Relaxed point defects in Co13Ir2 (P-1)

Each is one defect in a periodic cell, named by the atoms that it adds and removes. Nearby atoms may have rearranged, and its site needn't be the most stable one. Unless it was free, the lattice is the bulk crystal's, which may come from another functional.

One interstitial As atom (AsCo65Ir10, net moment 129.3 μB), relaxed in r2SCAN with the lattice free:
76
Lattice="5.7752 -3.6156 6.9694 6.6662 -2.0126 -7.0561 2.8683 7.7532 6.9912" pbc="T T T"
Co 5.86 -1.32 -4.767
Ir 8.1 -2.199 -3.815
Ir 7.291 0.246 -3.307
Co 5.126 -0.688 -2.342
Co 9.55 -0.613 -2.337
Co 8.77 1.769 -1.802
Co 7.331 -1.489 -1.426
Co 6.585 0.875 -0.967
Co 9.53 -2.342 -0.544
Co 4.408 0.028 -0.039
Co 8.743 0.044 -0.027
Co 7.32 -3.172 0.303
Co 11.684 -3.212 0.358
Co 3.645 2.38 0.389
Co 7.926 2.463 0.448
Co 6.569 -0.859 0.845
Co 7.442 4.937 0.782
Co 10.949 -0.862 0.862
Co 2.157 -0.836 0.872
Co 9.499 -4.075 1.246
Co 5.838 1.432 1.304
Co 1.395 1.538 1.291
Co 10.172 1.614 1.307
Co 5.569 3.688 1.268
Co 4.315 -1.7 1.735
Co 8.722 -1.69 1.749
Co 9.432 4.057 1.882
Co 3.61 0.691 2.244
Co 8.006 0.704 2.261
Co 11.678 3.162 2.613
Co 10.922 -2.573 2.656
Co 6.528 -2.511 2.698
Co 2.701 2.892 2.672
Co 7.333 3.09 2.78
As 4.297 4.527 2.816
Ir 5.81 -0.161 3.236
Ir 10.223 -0.172 3.196
Ir 6.541 5.496 3.173
Ir 8.704 -3.397 3.673
Ir 5.05 2.324 3.728
Ir 9.481 2.301 3.722
Co 12.442 -1 4.022
Co 3.603 -1.001 4.215
Co 8.004 -0.999 4.2
Co 8.741 4.716 4.219
Co 11.714 1.46 4.573
Co 7.286 1.391 4.693
Co 4.439 4.715 4.994
Co 10.205 -1.912 5.085
Co 10.976 3.854 5.094
Co 5.823 -1.889 5.153
Co 6.653 3.769 5.18
Co 13.861 0.578 5.51
Co 5.066 0.513 5.615
Co 9.47 0.517 5.609
Co 5.897 6.32 5.663
Co 7.994 -2.711 6.043
Co 13.141 3.019 5.969
Co 11.698 -0.369 6.118
Co 8.774 2.956 6.075
Co 4.31 2.785 6.198
Co 7.259 -0.34 6.5
Co 8.013 5.39 6.486
Co 3.381 5.458 6.787
Co 10.965 2.119 6.862
Co 5.771 -3.557 6.959
Co 6.537 2.05 6.969
Co 5.7 4.506 7.368
Co 8.715 1.187 7.791
Co 7.894 3.678 8.249
Co 6.461 0.349 8.733
Co 10.105 3.094 9.038
Co 5.741 2.77 9.197
Ir 7.952 1.898 10.243
Ir 7.211 4.366 10.668
Co 9.406 3.506 11.709
